Relaxed structures: R-3m Sb2Te3(0001) on Pbcn AlTaO4(010)

4 cells of Sb2Te3(0001) on 3 of AlTaO4(010), with [1-210] along [100]; the film is strained by +4.2% and −4.0% in the plane and +0.1% along its normal. The learned potential PET-MAD placed the film on the substrate, for up to three pairs of terminations. DFT then relaxed up to 6 Å on each side of the interface, with the rest of the substrate held and the rest of the film rigid, and the same atoms of each slab alone.

The interface (24 Al, 96 O, 24 Sb, 24 Ta and 36 Te atoms), relaxed in r2SCAN+rVV10:
204
Lattice="4.4625 0 0 0 14.2463 0 0 0 67.2" pbc="T T F"
O 3.284 2.503 7.445
O 1.181 4.622 7.444
O 3.284 7.251 7.445
O 1.181 9.371 7.444
O 3.284 12 7.445
O 1.181 14.12 7.444
Al 0 1.188 7.806
Al 0 5.936 7.806
Al 0 10.685 7.806
Ta 2.231 3.562 8.627
Ta 2.231 8.311 8.627
Ta 2.231 13.06 8.627
O 3.498 0.291 8.987
O 0.965 2.085 8.986
O 3.498 5.04 8.987
O 0.965 6.834 8.986
O 3.498 9.789 8.987
O 0.965 11.583 8.986
O 3.224 2.721 10.365
O 1.238 4.404 10.365
O 3.224 7.47 10.365
O 1.238 9.152 10.365
O 3.224 12.219 10.365
O 1.238 13.901 10.365
Ta 4.462 1.187 10.666
Ta 4.462 5.936 10.666
Ta 4.462 10.685 10.666
Al 2.231 3.561 11.732
Al 2.231 8.31 11.732
Al 2.231 13.059 11.732
O 3.275 0.355 11.873
O 1.19 2.018 11.871
O 3.275 5.104 11.873
O 1.19 6.766 11.871
O 3.275 9.853 11.873
O 1.19 11.515 11.871
Al 2.231 1.187 13.238
O 3.27 2.737 13.15
O 1.193 4.386 13.15
Al 2.231 5.936 13.238
O 3.27 7.486 13.15
O 1.193 9.135 13.15
Al 2.231 10.685 13.238
O 3.27 12.235 13.15
O 1.193 13.883 13.15
Ta 0 3.562 14.401
Ta 0 8.31 14.401
Ta 0 13.059 14.401
O 3.242 0.387 14.615
O 1.221 1.987 14.615
O 3.242 5.136 14.615
O 1.221 6.736 14.615
O 3.242 9.885 14.615
O 1.221 11.485 14.615
O 3.452 2.762 16.029
O 1.01 4.362 16.029
O 3.452 7.51 16.029
O 1.01 9.11 16.029
O 3.452 12.259 16.029
O 1.01 13.859 16.029
Ta 2.231 1.187 16.243
Ta 2.231 5.936 16.243
Ta 2.231 10.685 16.243
Al 0 3.562 17.407
Al 0 8.31 17.407
Al 0 13.059 17.407
O 3.424 0.363 17.494
O 1.039 2.011 17.494
O 3.424 5.112 17.494
O 1.039 6.76 17.494
O 3.424 9.861 17.494
O 1.039 11.509 17.494
O 3.424 2.737 18.78
O 1.039 4.386 18.78
O 3.424 7.486 18.78
O 1.039 9.135 18.78
O 3.424 12.235 18.78
O 1.039 13.883 18.78
Al 0 1.187 18.867
Al 0 5.936 18.867
Al 0 10.685 18.867
Ta 2.231 3.562 20.031
Ta 2.231 8.31 20.031
Ta 2.231 13.059 20.031
O 3.452 0.387 20.245
O 1.01 1.987 20.245
O 3.452 5.136 20.245
O 1.01 6.736 20.245
O 3.452 9.885 20.245
O 1.01 11.485 20.245
O 3.242 2.762 21.658
O 1.221 4.362 21.658
O 3.242 7.51 21.658
O 1.221 9.11 21.658
O 3.242 12.259 21.658
O 1.221 13.859 21.658
Ta 0 1.187 21.872
Ta 0 5.936 21.872
Ta 0 10.685 21.872
Al 2.231 3.562 23.036
Al 2.231 8.31 23.036
Al 2.231 13.059 23.036
O 3.27 0.363 23.123
O 1.193 2.011 23.123
O 3.27 5.112 23.123
O 1.193 6.76 23.123
O 3.27 9.861 23.123
O 1.193 11.509 23.123
O 3.266 2.728 24.395
O 1.187 4.393 24.393
O 3.274 7.475 24.39
O 1.198 9.145 24.39
O 3.281 12.235 24.406
O 1.185 13.886 24.407
Al 2.226 1.181 24.54
Al 2.231 5.934 24.535
Al 2.238 10.692 24.536
Ta 4.458 3.558 25.605
Ta 0.008 8.31 25.596
Ta 0 13.06 25.642
O 3.212 0.352 25.911
O 1.221 2.019 25.894
O 3.22 5.102 25.9
O 1.241 6.766 25.896
O 3.247 9.853 25.885
O 1.255 11.522 25.906
O 0.991 9.188 27.25
O 3.48 2.68 27.265
O 0.949 4.458 27.277
O 3.512 7.414 27.269
O 3.525 12.173 27.31
O 0.942 13.947 27.315
Ta 2.21 1.189 27.632
Ta 2.232 5.936 27.62
Ta 2.26 10.68 27.617
Al 0.028 8.311 28.446
Al 4.441 3.561 28.464
Al 0.002 13.056 28.558
O 3.254 0.157 28.806
O 1.149 2.249 28.819
O 3.263 4.876 28.818
O 1.197 7 28.814
O 3.328 9.626 28.8
O 1.213 11.705 28.792
Te 0.174 12.934 31.608
Te 2.507 2.303 31.674
Te 0.182 5.791 31.678
Te 2.316 9.336 31.704
Sb 2.52 14.106 33.283
Sb 0.165 3.395 33.397
Sb 2.345 6.918 33.354
Sb 0.19 10.456 33.408
Te 0.153 0.883 35.318
Te 0.191 8.041 35.329
Te 2.365 11.602 35.348
Te 2.452 4.464 35.378
Sb 2.414 1.98 37.324
Sb 0.182 5.542 37.324
Sb 2.414 9.104 37.324
Sb 0.182 12.665 37.324
Te 0.177 3.123 39.021
Te 2.408 6.684 39.021
Te 0.177 10.246 39.021
Te 2.408 13.807 39.021
Te 0.18 0.923 42.071
Te 2.411 4.484 42.071
Te 0.18 8.046 42.071
Te 2.411 11.607 42.071
Sb 2.413 2.063 43.764
Sb 0.182 5.625 43.764
Sb 2.413 9.187 43.764
Sb 0.182 12.748 43.764
Te 0.181 3.212 45.737
Te 2.413 6.773 45.737
Te 0.181 10.335 45.737
Te 2.413 13.896 45.737
Sb 0.182 0.793 47.714
Sb 2.414 4.355 47.714
Sb 0.182 7.916 47.714
Sb 2.414 11.478 47.714
Te 2.408 1.936 49.411
Te 0.177 5.497 49.411
Te 2.408 9.059 49.411
Te 0.177 12.62 49.411
Te 0.18 3.297 52.461
Te 2.411 6.859 52.461
Te 0.18 10.42 52.461
Te 2.411 13.982 52.461
Sb 0.182 0.876 54.154
Sb 2.413 4.438 54.154
Sb 0.182 8 54.154
Sb 2.413 11.561 54.154
Te 2.413 1.948 56.118
Te 0.182 5.51 56.118
Te 2.413 9.071 56.118
Te 0.182 12.633 56.118
Sb 0.186 3.047 58.092
Sb 2.417 6.609 58.092
Sb 0.186 10.17 58.092
Sb 2.417 13.732 58.092
Te 0.182 0.602 59.778
Te 2.413 4.164 59.778
Te 0.182 7.725 59.778
Te 2.413 11.287 59.778

The strained slab of R-3m Sb2Te3(0001) alone (24 Sb and 36 Te atoms), relaxed in r2SCAN+rVV10:
60
Lattice="4.4625 0 0 0 14.2463 0 0 0 43.2" pbc="T T F"
Te 2.43 2.25 7.563
Te 0.199 5.812 7.563
Te 2.43 9.373 7.563
Te 0.199 12.935 7.563
Sb 0.201 3.374 9.248
Sb 2.432 6.935 9.248
Sb 0.201 10.497 9.248
Sb 2.432 14.059 9.248
Te 0.197 0.907 11.216
Te 2.429 4.468 11.216
Te 0.197 8.03 11.216
Te 2.429 11.591 11.216
Sb 2.433 1.973 13.183
Sb 0.202 5.535 13.183
Sb 2.433 9.096 13.183
Sb 0.202 12.658 13.183
Te 0.196 3.115 14.88
Te 2.428 6.677 14.88
Te 0.196 10.239 14.88
Te 2.428 13.8 14.88
Te 0.199 0.915 17.93
Te 2.43 4.477 17.93
Te 0.199 8.038 17.93
Te 2.43 11.6 17.93
Sb 2.432 2.056 19.623
Sb 0.201 5.618 19.623
Sb 2.432 9.179 19.623
Sb 0.201 12.741 19.623
Te 0.2 3.204 21.596
Te 2.432 6.766 21.596
Te 0.2 10.327 21.596
Te 2.432 13.889 21.596
Sb 0.202 0.786 23.573
Sb 2.433 4.347 23.573
Sb 0.202 7.909 23.573
Sb 2.433 11.471 23.573
Te 2.428 1.928 25.27
Te 0.196 5.49 25.27
Te 2.428 9.051 25.27
Te 0.196 12.613 25.27
Te 0.199 3.29 28.32
Te 2.43 6.851 28.32
Te 0.199 10.413 28.32
Te 2.43 13.974 28.32
Sb 0.201 0.869 30.013
Sb 2.432 4.431 30.013
Sb 0.201 7.992 30.013
Sb 2.432 11.554 30.013
Te 2.432 1.941 31.978
Te 0.201 5.502 31.978
Te 2.432 9.064 31.978
Te 0.201 12.625 31.978
Sb 0.205 3.04 33.951
Sb 2.436 6.601 33.951
Sb 0.205 10.163 33.951
Sb 2.436 13.724 33.951
Te 0.201 0.595 35.637
Te 2.432 4.156 35.637
Te 0.201 7.718 35.637
Te 2.432 11.279 35.637
